Relaxed point defects in SrBaTa2O7 (Immm)

Each is one defect in a periodic cell, named by the atoms that it adds and removes. Nearby atoms may have rearranged, and its site needn't be the most stable one. Unless it was free, the lattice is the bulk crystal's, which may come from another functional.

O in place of one Ba atom (Ba7O57Sr8Ta16, charge -1, atomic moments summing to 0.9 μB), loosely relaxed in r2SCAN:
88
Lattice="1.9965 -3.9189 -10.148 7.9858 7.8378 0 7.9858 -7.8378 0" pbc="T T T"
Sr 11.984 -7.838 -10.102
O 13.971 -6.15 -10.135
Sr 4.048 -3.879 -10.146
Sr 12.004 -3.898 -10.132
O 13.968 -1.744 -10.138
O 10.008 -1.595 -10.142
O 10.001 1.592 -10.128
O 9.959 -3.901 -8.574
O 6.005 -3.903 -8.505
O 13.997 -3.922 -8.514
O 9.97 3.896 -8.517
O 7.991 -5.872 -8.329
O 3.989 -1.977 -8.288
O 15.97 -1.953 -8.313
O 7.983 -1.943 -8.34
Ta 10.006 1.934 -8.258
O 8.013 1.969 -8.254
O 11.967 1.975 -8.297
O 11.979 -5.79 -8.229
O 11.967 -2.004 -8.238
Ta 5.977 -5.845 -8.054
Ta 9.955 -5.848 -8.063
Ta 9.96 -1.971 -8.067
Ta 13.989 -1.966 -8.063
Ta 9.997 -9.81 -8.039
Ta 13.972 -5.855 -8.043
Ta 5.973 -1.973 -8.022
O 10.037 -7.816 -7.897
O 5.944 0.019 -7.915
O 13.943 -0.002 -7.937
O 9.98 0.028 -7.769
O 6.088 -5.603 -6.249
O 9.917 -5.483 -6.241
O 14.02 -5.512 -6.215
O 9.922 -2.349 -6.244
O 14.006 -2.318 -6.228
O 1.857 -2.222 -6.246
O 6.1 -2.205 -6.226
O 10.021 2.303 -6.179
O 10.784 3.239 -5.527
Ba 11.965 -3.915 -5.365
Ba 7.832 -3.924 -5.235
Ba 8.048 3.948 -5.246
Ba 10.002 -7.828 -4.854
Ba 9.981 -0.071 -4.793
Ba 5.982 -0.007 -4.79
Ba 13.955 0.037 -4.847
O 7.994 -6.291 -3.882
O 7.994 -1.573 -3.881
O 11.999 -1.624 -3.911
O 3.976 -1.52 -3.902
O 15.952 -1.547 -3.923
O 11.953 1.486 -3.908
O 3.987 1.637 -3.929
O 8.012 1.585 -3.897
O 7.964 -3.92 -2.278
O 7.957 3.937 -2.301
O 12.026 -3.911 -2.242
Ta 7.984 -5.892 -2.064
O 4 -3.923 -2.137
Ta 3.988 -1.96 -2.135
Ta 7.982 -1.941 -2.056
Ta 11.982 -1.934 -2.072
Ta 3.987 1.943 -2.086
Ta 7.994 1.949 -2.072
Ta 11.976 1.953 -2.146
Ta 7.989 5.916 -2.13
O 5.985 -5.925 -1.897
O 9.98 -5.886 -1.882
O 1.976 -1.938 -1.87
O 5.991 -1.914 -1.878
O 9.991 -1.939 -1.881
O 5.997 1.917 -1.875
O 9.982 1.942 -1.872
O 13.994 -1.909 -1.829
O 3.983 0.012 -1.624
O 7.996 0.012 -1.57
O 11.97 -0.007 -1.605
O 8 -7.855 -1.545
O 7.972 -5.586 -0.013
Sr 5.951 -3.915 -0.017
O 8.008 -2.254 -0.006
O 3.986 -2.182 -0.002
Sr 5.948 -0.009 -0.007
Sr 13.934 0.074 -0.006
O 3.974 2.24 -0.022
Sr 5.924 3.881 -0.04
Sr 10.084 3.887 -0.045

O in place of one Ba atom (Ba7O57Sr8Ta16, charge -3, atomic moments summing to 0.9 μB), loosely relaxed in r2SCAN:
88
Lattice="1.9965 -3.9189 -10.148 7.9858 7.8378 0 7.9858 -7.8378 0" pbc="T T T"
Sr 8.005 -7.833 -10.145
Sr 11.968 -0.009 -10.128
O 6.001 -3.919 -8.553
O 9.959 -3.918 -8.609
O 13.998 -3.918 -8.582
O 9.971 3.917 -8.587
O 7.986 -5.869 -8.388
O 15.969 -1.968 -8.378
O 7.986 -1.944 -8.353
O 7.984 1.944 -8.366
O 3.991 -1.974 -8.319
O 11.983 -2.038 -8.3
O 11.982 1.986 -8.34
O 11.978 -5.799 -8.245
Ta 10.001 -9.824 -8.083
Ta 5.98 -5.859 -8.096
Ta 9.976 -5.856 -8.099
Ta 13.998 -5.864 -8.092
Ta 5.974 -1.974 -8.073
Ta 9.958 -1.979 -8.104
Ta 13.992 -1.981 -8.111
Ta 9.995 1.981 -8.085
O 13.938 -0.013 -8.011
O 10.001 -7.826 -7.928
O 5.937 0.014 -7.934
O 10.052 -0.014 -7.909
O 6.111 -5.649 -6.292
O 9.917 -5.498 -6.273
O 14.041 -5.498 -6.265
O 9.935 -2.351 -6.278
O 14.025 -2.303 -6.282
O 1.876 -2.235 -6.284
O 6.105 -2.219 -6.271
O 9.864 2.24 -6.286
Ba 11.981 -3.923 -5.398
Ba 7.846 -3.924 -5.271
Ba 8.117 3.92 -5.259
Ba 10 -7.866 -4.829
Ba 5.971 -0.022 -4.804
Ba 9.999 0.02 -4.846
Ba 13.961 0.028 -4.78
O 11.973 -6.197 -3.975
O 11.976 -1.641 -3.979
O 8.026 -6.264 -3.931
O 8.011 -1.573 -3.933
O 15.954 -1.574 -3.925
O 3.991 -1.535 -3.925
O 11.96 1.532 -3.933
O 7.973 1.566 -3.932
O 10.989 3.916 -2.359
O 4.979 -3.926 -2.35
O 7.916 -3.92 -2.311
O 12 -3.918 -2.253
O 8.029 3.914 -2.31
Ta 3.992 -2.114 -2.191
Ta 11.974 2.102 -2.198
Ta 7.951 -5.909 -2.097
Ta 7.953 -1.93 -2.103
Ta 11.973 -1.904 -2.129
Ta 3.99 1.901 -2.121
Ta 8.027 1.922 -2.101
Ta 8.027 5.906 -2.091
O 6.013 -6.106 -1.941
O 9.98 -5.888 -1.897
O 9.978 -1.949 -1.92
O 13.975 -1.927 -1.899
O 1.97 -1.757 -1.904
O 6.018 -1.752 -1.909
O 9.955 1.748 -1.905
O 5.997 1.924 -1.908
O 3.986 0 -1.677
O 11.973 -0.004 -1.68
O 7.996 -7.839 -1.581
O 7.988 -0.004 -1.584
Sr 10.005 -3.926 -0.071
O 3.989 -2.261 -0.094
Sr 2.038 0 -0.057
Sr 5.944 0.003 -0.071
Sr 10.019 -0.013 -0.059
Sr 13.944 0.003 -0.074
O 11.971 2.249 -0.09
Sr 5.964 3.918 -0.11
O 7.988 -5.558 -0.046
O 8.031 -2.273 -0.034
O 11.942 -2.227 -0.025
O 3.997 2.234 -0.034
O 7.989 2.276 -0.032
O 7.976 5.546 -0.04

O in place of one Ba atom (Ba7O57Sr8Ta16, charge +1, atomic moments summing to 0.9 μB), loosely relaxed in r2SCAN:
88
Lattice="1.9965 -3.9189 -10.148 7.9858 7.8378 0 7.9858 -7.8378 0" pbc="T T T"
O 9.907 -9.428 -10.102
O 9.969 -6.245 -10.12
O 5.969 -6.063 -10.144
O 14.062 -6.088 -10.121
Sr 12.01 -3.905 -10.12
O 14.061 -1.784 -10.079
O 9.986 -1.59 -10.138
O 9.922 1.583 -10.115
O 10.004 3.914 -8.62
O 6.017 -3.908 -8.46
O 9.974 -3.918 -8.545
O 13.969 -3.932 -8.445
Ta 9.988 -9.788 -8.272
O 7.983 -5.887 -8.297
O 11.971 -5.857 -8.261
O 3.978 -1.968 -8.305
O 7.982 -1.953 -8.32
O 11.965 -1.98 -8.252
Ta 9.989 1.94 -8.283
O 11.958 1.958 -8.299
Ta 9.945 -5.866 -8.061
Ta 9.946 -1.968 -8.063
O 16.024 -2.042 -8.073
O 8.033 2.035 -8.091
Ta 5.972 -5.855 -8.025
Ta 13.95 -5.871 -8.013
Ta 5.973 -1.976 -8.014
Ta 13.951 -1.976 -8.022
O 5.991 0.01 -7.995
O 13.979 -0.014 -7.939
O 10.005 -7.904 -7.72
O 9.988 0.061 -7.721
O 6.033 -5.618 -6.222
O 13.919 -5.584 -6.174
O 9.916 -5.5 -6.244
O 2.222 -2.809 -6.159
O 9.908 -2.334 -6.247
O 13.916 -2.307 -6.179
O 6.057 -2.164 -6.213
O 10.229 2.778 -6.161
O 2.983 -3.932 -5.969
Ba 7.81 -3.902 -5.287
Ba 11.89 -3.919 -5.341
Ba 7.824 3.888 -5.278
Ba 10.034 -7.829 -4.892
Ba 9.979 -0.022 -4.849
Ba 13.927 0.024 -4.822
Ba 5.979 -0.026 -4.692
O 16.02 -1.578 -3.978
O 8.028 -6.291 -3.942
O 11.903 -6.202 -3.927
O 3.927 -1.585 -3.922
O 8.046 -1.589 -3.866
O 11.912 -1.621 -3.919
O 8.055 1.606 -3.898
O 11.912 1.555 -3.922
O 7.965 -3.948 -2.277
O 7.941 3.942 -2.298
Ta 7.987 -5.92 -2.157
O 11.998 -3.912 -2.201
Ta 11.976 1.943 -2.156
Ta 7.994 5.912 -2.174
O 4.008 -3.933 -2.062
Ta 3.983 -1.97 -2.145
Ta 7.993 -1.957 -2.051
Ta 11.975 -1.93 -2.091
Ta 3.984 1.935 -2.087
Ta 8.005 1.945 -2.06
O 6.001 -5.957 -1.923
O 5.989 -1.918 -1.907
O 13.991 -1.885 -1.929
O 5.993 1.91 -1.915
O 9.95 -5.898 -1.826
O 9.99 -1.961 -1.797
O 1.962 -1.947 -1.849
O 9.991 1.952 -1.815
O 3.996 -0.004 -1.678
O 7.992 0.002 -1.562
O 11.95 0 -1.638
O 7.996 -7.847 -1.549
Sr 5.873 -3.863 -0.056
Sr 5.902 3.859 -0.058
Sr 10.066 -3.884 -0.014
Sr 2.115 -0.022 -0.024
Sr 5.939 -0.017 -0.003
Sr 13.87 0.013 -0.015
O 3.982 2.18 -0.03
Sr 10.095 3.88 -0.032

O in place of one Sr atom (Ba8O57Sr7Ta16, charge -2), loosely relaxed in r2SCAN:
88
Lattice="1.9965 -3.9189 -10.148 7.9858 7.8378 0 7.9858 -7.8378 0" pbc="T T T"
Sr 7.965 -7.874 -10.066
O 6.011 -6.213 -10.129
O 14.007 -6.102 -10.139
O 10.094 -5.731 -10.052
Sr 8.023 -3.879 -10.13
Sr 16.017 -3.909 -10.145
O 9.995 -1.753 -10.131
O 13.988 -1.661 -10.142
Sr 7.987 -0.001 -10.128
O 10.017 1.658 -10.133
O 13.987 -3.919 -8.553
O 6.014 -3.935 -8.547
O 10.006 3.902 -8.491
O 9.986 -3.933 -8.422
O 4.009 -2.039 -8.264
O 11.995 -1.978 -8.275
O 15.981 -2.006 -8.251
O 8.013 1.994 -8.262
O 12.002 1.968 -8.275
O 8.022 -5.846 -8.221
O 8.012 -1.998 -8.226
Ta 10.036 -9.774 -8.12
Ta 5.995 -5.857 -8.063
Ta 13.946 -5.887 -8.089
O 11.982 -5.792 -8.086
Ta 13.986 -1.993 -8.061
Ta 5.964 -1.949 -8.104
Ta 9.987 1.976 -8.054
Ta 9.989 -1.973 -8.025
O 9.926 -7.817 -7.869
Ta 10.022 -5.864 -7.895
O 9.991 -0.012 -7.885
O 14.023 -0.009 -7.855
O 6.08 -0.002 -7.85
O 14.039 -5.503 -6.254
O 2.035 -2.294 -6.271
O 5.975 -2.329 -6.27
O 5.969 -5.523 -6.228
O 10.04 -2.309 -6.189
O 13.975 -2.348 -6.231
O 10.03 2.276 -6.213
O 9.992 -5.545 -6.086
Ba 7.964 -3.924 -5.37
Ba 8.036 3.917 -5.404
Ba 4.003 -3.911 -5.33
Ba 12.034 -3.933 -5.263
Ba 6.034 0.007 -4.857
Ba 13.981 -0.029 -4.846
Ba 10.016 -7.9 -4.697
Ba 10 -0.038 -4.72
O 7.953 -1.639 -3.951
O 8.005 1.649 -3.954
O 7.963 -6.387 -3.918
O 15.97 -1.674 -3.928
O 4.091 -1.62 -3.888
O 12.058 -1.606 -3.876
O 4.066 1.569 -3.881
O 12.003 1.591 -3.92
O 8.023 -3.995 -2.694
O 3.956 -3.928 -2.267
O 11.978 -3.923 -2.308
O 8.108 3.904 -2.202
Ta 8.016 -5.844 -2.128
Ta 8.013 -2.016 -2.116
Ta 4.019 -1.95 -2.051
Ta 7.979 1.926 -2.111
Ta 12.004 1.927 -2.087
Ta 7.964 5.893 -2.081
O 9.998 -6.032 -1.96
Ta 11.935 -1.973 -2.036
O 9.999 -1.741 -2.014
Ta 3.97 1.967 -2.047
O 6.005 -5.842 -1.893
O 2.041 -1.884 -1.889
O 10.006 1.857 -1.879
O 6.017 2.006 -1.889
O 6.046 -2.031 -1.78
O 13.999 -2.01 -1.848
O 7.93 -0.002 -1.733
O 7.972 -7.88 -1.647
O 4.076 -0.02 -1.592
O 12.064 0.006 -1.595
O 8.286 -3.185 -0.455
O 7.919 -5.775 -0.029
Sr 1.981 0.044 -0.023
Sr 9.976 -0.008 -0.007
O 4.096 2.159 -0.004
Sr 9.967 3.9 -0.041

O in place of one Sr atom (Ba8O57Sr7Ta16, charge -4), loosely relaxed in r2SCAN:
88
Lattice="1.9965 -3.9189 -10.148 7.9858 7.8378 0 7.9858 -7.8378 0" pbc="T T T"
O 9.925 -9.396 -10.113
O 10.01 -6.159 -10.105
O 13.94 -6.15 -10.094
O 9.989 -1.663 -10.117
O 13.954 -1.686 -10.124
O 6.031 -1.566 -10.104
Sr 11.972 -0.047 -9.909
O 6.055 -3.903 -8.507
O 9.953 -3.914 -8.519
O 13.992 -3.917 -8.492
O 9.904 3.934 -8.531
O 7.969 -5.891 -8.307
O 7.987 1.944 -8.287
O 11.971 -5.827 -8.203
O 11.973 -2.044 -8.212
O 3.984 -1.907 -8.22
O 7.984 -1.945 -8.239
O 15.958 -1.949 -8.241
Ta 10.003 -9.827 -8.1
Ta 9.955 -5.885 -8.053
Ta 5.95 -5.811 -8.088
Ta 5.946 -1.985 -8.09
Ta 10 2.03 -8.094
O 11.972 1.976 -8.145
Ta 13.981 -5.889 -8.036
Ta 9.941 -1.972 -8.039
Ta 13.994 -1.969 -8.032
O 10.032 0.005 -7.859
O 13.918 0.005 -7.896
O 9.98 -7.827 -7.81
O 5.972 0.009 -7.784
O 6.024 -5.524 -6.234
O 9.933 -5.475 -6.222
O 13.992 -5.503 -6.196
O 1.99 -2.345 -6.25
O 5.98 -2.326 -6.234
O 9.955 -2.323 -6.199
O 13.978 -2.298 -6.192
O 9.946 2.342 -6.243
Ba 4 -3.91 -5.288
Ba 11.971 -3.93 -5.297
Ba 7.956 -3.917 -5.248
Ba 7.976 3.939 -5.247
Ba 9.971 -7.861 -4.841
Ba 9.977 0.021 -4.804
Ba 5.942 -0.03 -4.729
Ba 14.005 -0.001 -4.703
O 8.009 -6.23 -3.862
O 3.995 -1.66 -3.877
O 7.987 -1.573 -3.921
O 11.966 -1.593 -3.929
O 15.944 -1.643 -3.872
O 3.956 1.615 -3.871
O 7.986 1.591 -3.903
O 11.962 1.607 -3.913
O 4.227 -3.916 -2.279
O 7.913 -3.906 -2.252
O 1.981 -0.758 -2.306
O 7.722 3.918 -2.291
O 12.043 -3.909 -2.235
Ta 7.924 -1.926 -2.076
Ta 12.024 -1.931 -2.083
Ta 7.97 2.022 -2.075
Ta 11.975 2.029 -2.077
Ta 8.014 -5.949 -2.002
Ta 3.619 -1.864 -2.033
Ta 3.949 1.887 -2.009
Ta 8.322 5.974 -2.031
O 9.974 2.001 -1.875
O 9.965 4.837 -1.938
O 5.975 -5.928 -1.843
O 9.976 -5.752 -1.846
O 9.98 -1.961 -1.845
O 6.018 -1.864 -1.825
O 13.937 -1.863 -1.827
O 5.987 1.903 -1.833
O 7.813 -7.803 -1.559
O 4.142 0.033 -1.572
O 8.027 0.023 -1.591
O 11.929 0.02 -1.612
Sr 6.022 3.977 -0.151
Sr 5.932 -3.856 -0.147
Sr 9.977 -3.906 -0.044
O 3.919 -2.256 -0.012
Sr 6.004 -0.012 -0.029
Sr 9.982 -0.015 -0.004
Sr 13.928 -0.012 -0.025
O 8.034 5.567 -0.005

O in place of one Sr atom (Ba8O57Sr7Ta16, charge -1, atomic moments summing to 0.8 μB), loosely relaxed in r2SCAN:
88
Lattice="1.9965 -3.9189 -10.148 7.9858 7.8378 0 7.9858 -7.8378 0" pbc="T T T"
Sr 7.936 -7.901 -10.057
O 6.009 -6.214 -10.131
O 13.942 -6.103 -10.142
Sr 8.009 -3.855 -10.127
O 10 -1.766 -10.131
O 13.98 -1.672 -10.144
Sr 7.98 -0.005 -10.127
O 10.03 1.654 -10.141
O 10.259 -5.891 -9.991
O 13.984 -3.914 -8.563
O 6.007 -3.937 -8.549
O 10.01 3.906 -8.503
O 9.993 -3.961 -8.44
O 8.049 -5.834 -8.265
O 4.003 -2.029 -8.271
O 11.993 -1.978 -8.266
O 15.984 -2.01 -8.252
O 8.003 1.991 -8.301
O 12.001 1.958 -8.278
O 8.011 -2.007 -8.233
Ta 10.028 -9.772 -8.106
Ta 5.976 -5.856 -8.076
Ta 13.932 -5.879 -8.105
Ta 13.982 -1.995 -8.055
Ta 5.952 -1.941 -8.107
Ta 9.972 1.978 -8.071
O 11.959 -5.781 -8.043
Ta 9.979 -1.982 -8.028
O 9.925 -7.807 -7.856
O 6.081 0.005 -7.852
O 9.988 -0.017 -7.878
O 14.047 -0.008 -7.877
Ta 9.999 -5.857 -7.799
O 14.042 -5.486 -6.27
O 2.038 -2.286 -6.259
O 5.968 -2.322 -6.276
O 5.983 -5.533 -6.24
O 10.02 -2.338 -6.195
O 13.978 -2.341 -6.227
O 10.015 2.289 -6.23
O 9.969 -5.555 -5.997
Ba 7.921 -3.937 -5.375
Ba 8.021 3.918 -5.393
Ba 4.013 -3.907 -5.342
Ba 12.052 -3.921 -5.257
Ba 5.997 0.05 -4.916
Ba 10.03 -0.003 -4.805
Ba 13.997 -0.021 -4.849
Ba 10.011 -7.927 -4.631
O 7.931 -1.579 -4.03
O 7.959 -6.355 -3.916
O 15.945 -1.68 -3.917
O 4.136 -1.632 -3.875
O 12.053 -1.597 -3.882
O 4.058 1.578 -3.879
O 8.005 1.605 -3.943
O 12.004 1.601 -3.93
O 7.958 -3.956 -2.653
O 3.975 -3.93 -2.252
O 11.995 -3.92 -2.306
Ta 8.026 -1.972 -2.253
O 8.084 3.894 -2.214
Ta 8.002 -5.849 -2.119
O 9.972 -1.78 -2.06
Ta 7.972 1.925 -2.109
Ta 11.999 1.929 -2.096
Ta 7.969 5.889 -2.073
O 9.989 -6.011 -1.955
Ta 4.038 -1.953 -2.039
Ta 11.954 -1.969 -2.046
Ta 3.965 1.974 -2.045
O 5.997 -5.865 -1.886
O 2.047 -1.891 -1.913
O 9.999 1.864 -1.884
O 6.018 1.987 -1.884
O 13.989 -2 -1.822
O 7.977 -7.873 -1.651
O 6.101 -2.042 -1.711
O 7.936 -0.038 -1.689
O 4.07 -0.024 -1.595
O 12.04 0.003 -1.602
O 8.448 -3.178 -0.386
O 7.911 -5.737 -0.031
Sr 1.986 0.043 -0.022
Sr 9.996 0.036 -0.011
Sr 14.009 0.023 0
O 4.095 2.157 -0.005
Sr 9.972 3.89 -0.033

O in place of one Sr atom (Ba8O57Sr7Ta16, charge -3, atomic moments summing to 0.9 μB), loosely relaxed in r2SCAN:
88
Lattice="1.9965 -3.9189 -10.148 7.9858 7.8378 0 7.9858 -7.8378 0" pbc="T T T"
O 9.933 -9.415 -10.119
O 10.007 -6.152 -10.114
O 13.933 -6.147 -10.112
Sr 11.973 -3.927 -10.137
O 9.989 -1.671 -10.118
O 13.955 -1.681 -10.123
O 6.018 -1.582 -10.117
Sr 11.972 -0.037 -9.98
O 6.033 -3.906 -8.522
O 9.97 -3.913 -8.506
O 13.97 -3.913 -8.499
O 9.921 3.931 -8.529
O 7.966 -5.866 -8.309
O 7.982 -1.963 -8.251
O 7.988 1.968 -8.311
O 11.97 -5.846 -8.209
O 11.97 -2.006 -8.219
O 15.957 -1.966 -8.248
O 3.982 -1.886 -8.213
O 11.969 1.945 -8.155
Ta 10.005 -9.829 -8.093
Ta 5.945 -5.809 -8.081
Ta 5.943 -1.991 -8.091
Ta 10.004 2.03 -8.081
Ta 9.958 -5.882 -8.044
Ta 13.981 -5.881 -8.043
Ta 9.947 -1.964 -8.032
Ta 13.988 -1.963 -8.028
O 9.992 0.008 -7.861
O 13.95 0.009 -7.885
O 9.951 -7.828 -7.824
O 5.999 0.01 -7.81
O 6.004 -5.51 -6.234
O 9.936 -5.494 -6.212
O 14.005 -5.497 -6.208
O 1.99 -2.331 -6.241
O 5.976 -2.328 -6.239
O 9.957 -2.318 -6.194
O 13.978 -2.301 -6.191
O 9.948 2.34 -6.237
Ba 3.989 -3.896 -5.273
Ba 7.953 -3.913 -5.26
Ba 11.977 -3.928 -5.3
Ba 7.983 3.952 -5.246
Ba 9.974 -7.852 -4.8
Ba 5.961 -0.005 -4.777
Ba 9.976 0.017 -4.794
Ba 13.988 0.019 -4.746
O 7.993 -6.227 -3.87
O 4.009 -1.608 -3.88
O 7.969 -1.575 -3.907
O 11.978 -1.59 -3.916
O 15.944 -1.594 -3.872
O 3.972 1.618 -3.88
O 7.991 1.604 -3.896
O 11.955 1.615 -3.904
O 4.245 -3.911 -2.261
O 7.717 3.927 -2.267
O 7.933 -3.908 -2.248
O 12.017 -3.91 -2.241
O 9.974 4.928 -2.181
Ta 7.934 -1.933 -2.067
Ta 12.012 -1.936 -2.075
O 1.99 -0.932 -2.051
Ta 7.96 2.01 -2.066
Ta 11.985 2.012 -2.068
Ta 8.002 -5.943 -2.011
Ta 3.803 -1.895 -2.03
Ta 3.961 1.895 -2.018
Ta 8.161 5.945 -2.024
O 9.975 -5.83 -1.877
O 9.975 -1.951 -1.866
O 9.974 2.055 -1.862
O 5.973 -5.92 -1.839
O 5.994 -1.886 -1.817
O 13.953 -1.884 -1.82
O 5.989 1.922 -1.829
O 7.79 -7.81 -1.596
O 4.177 0.027 -1.61
O 8.019 0.025 -1.596
O 11.928 0.024 -1.611
Sr 5.953 -3.88 -0.074
Sr 6.004 3.956 -0.082
Sr 9.973 -3.922 -0.042
O 3.913 -2.285 -0.017
Sr 6.013 0.012 0.001
Sr 13.926 0.012 -0.001
O 8.046 5.542 -0.014

O in place of one Ta atom (Ba8O57Sr8Ta15, charge +1, atomic moments summing to 1.6 μB), loosely relaxed in r2SCAN:
88
Lattice="1.9965 -3.9189 -10.148 7.9858 7.8378 0 7.9858 -7.8378 0" pbc="T T T"
Sr 7.96 -7.748 -10.14
O 5.97 -6.155 -10.135
Sr 4.049 -3.99 -10.116
Sr 7.985 -3.954 -10.136
Sr 11.974 -3.964 -10.144
Sr 15.921 -3.984 -10.119
O 6.033 -1.659 -10.14
O 13.972 -1.653 -10.143
Sr 7.995 0.045 -10.115
Sr 11.966 0.041 -10.119
O 9.969 1.752 -10.126
O 9.966 -9.506 -9.881
O 4.29 -1.908 -8.762
O 9.988 3.767 -8.785
O 10.011 -9.774 -8.66
O 15.684 -1.915 -8.728
O 9.984 -3.881 -8.573
O 6.047 -3.921 -8.467
O 13.913 -3.926 -8.489
O 11.953 -1.967 -8.363
O 7.969 -5.851 -8.264
O 12 -5.864 -8.291
O 8.017 -1.994 -8.294
O 7.978 2.003 -8.205
O 11.981 1.986 -8.219
Ta 9.992 -2.016 -8.072
Ta 5.996 -5.858 -8.015
Ta 9.987 -5.915 -8.031
Ta 13.961 -5.854 -8.007
Ta 6.074 -1.955 -8.007
Ta 13.886 -1.971 -8.013
Ta 9.98 1.935 -7.993
O 9.973 -0.003 -7.914
O 9.988 -7.736 -7.782
O 6.083 0.01 -7.822
O 13.892 0.002 -7.798
O 6.008 -5.523 -6.186
O 13.932 -5.528 -6.179
O 9.997 -5.432 -6.223
O 5.896 -2.297 -6.197
O 10.011 -2.293 -6.236
O 14.028 -2.338 -6.204
O 9.984 2.314 -6.185
O 1.983 -2.476 -6.079
Ba 8.001 -3.891 -5.427
Ba 4 -3.954 -5.291
Ba 11.956 -3.927 -5.293
Ba 7.972 3.869 -5.28
Ba 10.012 -7.91 -5.093
Ba 13.968 -0.031 -4.868
Ba 5.984 0.002 -4.773
Ba 9.97 -0.033 -4.789
O 8.029 -6.22 -4.028
O 7.978 -1.667 -3.913
O 3.959 -1.593 -3.916
O 11.99 -1.593 -3.919
O 16.008 -1.558 -3.932
O 3.922 1.576 -3.927
O 7.996 1.593 -3.878
O 12.002 1.567 -3.919
Ta 8.005 -5.941 -2.253
O 4.027 -3.928 -2.269
O 11.949 -3.929 -2.28
O 7.982 3.944 -2.255
O 7.984 -3.97 -2.118
Ta 3.981 -1.945 -2.099
Ta 7.981 -1.949 -2.07
Ta 11.988 -1.949 -2.092
Ta 3.965 1.925 -2.125
Ta 11.998 1.931 -2.115
Ta 7.996 5.912 -2.124
Ta 7.984 1.958 -2.047
O 6.042 -5.918 -1.85
O 1.991 -1.958 -1.861
O 5.983 -1.92 -1.889
O 9.982 -1.921 -1.893
O 13.986 -1.933 -1.905
O 5.951 1.944 -1.885
O 9.939 -5.893 -1.788
O 10.014 1.952 -1.846
O 7.991 -7.8 -1.624
O 3.994 0.004 -1.614
O 7.983 0.002 -1.631
O 11.976 0.004 -1.619
Sr 10.01 -3.824 -0.004
O 7.981 -2.206 0.001
O 12.008 -2.233 -0.003
O 7.963 2.288 -0.029

O in place of one Ta atom (Ba8O57Sr8Ta15, charge +3, atomic moments summing to 1.6 μB), loosely relaxed in r2SCAN:
88
Lattice="1.9965 -3.9189 -10.148 7.9858 7.8378 0 7.9858 -7.8378 0" pbc="T T T"
O 5.977 -6.119 -10.118
O 14 -6.121 -10.142
O 9.972 -6.04 -10.142
Sr 7.976 -3.985 -10.145
Sr 11.987 -3.986 -10.145
O 5.87 -1.661 -10.064
O 14.126 -1.656 -10.062
O 9.972 -1.586 -10.116
O 9.976 1.755 -10.096
O 9.972 -9.571 -9.846
O 4.634 -1.881 -9.247
O 15.356 -1.87 -9.234
O 9.958 4.142 -8.764
O 10.038 -10.158 -8.64
O 9.978 -3.851 -8.572
O 6.024 -3.882 -8.41
O 13.969 -3.885 -8.435
O 12.013 -5.782 -8.267
O 11.968 -1.958 -8.294
O 8.009 -1.94 -8.263
O 7.964 -5.822 -8.242
O 8.005 2.042 -8.239
O 11.955 2.061 -8.229
Ta 9.99 -2.041 -8.064
Ta 6.008 -5.857 -8.003
Ta 9.988 -5.916 -8.011
Ta 13.961 -5.849 -8.003
Ta 9.979 1.854 -8.013
O 10.049 -7.723 -7.864
Ta 6.152 -1.96 -7.908
Ta 13.821 -1.979 -7.91
O 6.014 -0.001 -7.816
O 9.999 0.007 -7.8
O 13.936 -0.012 -7.792
O 5.991 -5.542 -6.178
O 13.961 -5.55 -6.177
O 9.987 -5.445 -6.203
O 1.929 -2.479 -6.159
O 9.99 -2.325 -6.231
O 9.965 2.331 -6.226
O 5.913 -2.283 -6.127
O 14.029 -2.32 -6.13
Ba 3.972 -3.956 -5.326
Ba 7.989 -3.939 -5.347
Ba 11.964 -3.95 -5.286
Ba 7.969 3.84 -5.248
Ba 9.993 -7.934 -5.13
Ba 9.951 -0.039 -4.817
Ba 13.989 -0.011 -4.785
Ba 5.998 0.009 -4.721
O 11.912 -6.274 -3.956
O 8.048 -6.228 -3.973
O 11.948 1.578 -3.955
O 7.991 -1.66 -3.914
O 3.941 -1.609 -3.925
O 11.967 -1.604 -3.926
O 16.024 -1.586 -3.928
O 8.016 1.596 -3.824
Ta 8.005 -5.956 -2.193
O 4.04 -3.942 -2.232
O 11.963 -3.945 -2.25
Ta 3.942 1.901 -2.176
Ta 12.007 1.91 -2.172
O 7.973 3.93 -2.231
Ta 3.986 -1.964 -2.12
Ta 11.971 -1.971 -2.112
Ta 7.984 -1.931 -2.08
Ta 7.998 5.89 -2.128
O 7.971 -3.966 -2.04
Ta 7.986 1.954 -2.003
O 6.018 -5.954 -1.89
O 1.998 -1.991 -1.863
O 5.984 -1.897 -1.913
O 9.98 -1.93 -1.891
O 13.98 -1.944 -1.927
O 9.958 -5.903 -1.807
O 5.926 1.944 -1.775
O 10.046 1.975 -1.729
O 7.999 -7.827 -1.613
O 3.985 0.003 -1.623
O 7.993 0.013 -1.605
O 11.97 0.006 -1.634
Sr 13.92 -0.179 -0.064
Sr 6.057 -3.729 -0.049
Sr 9.9 -3.731 -0.007
Sr 2.05 -0.186 -0.043
Sr 5.992 3.978 -0.036
Sr 9.979 3.977 -0.003
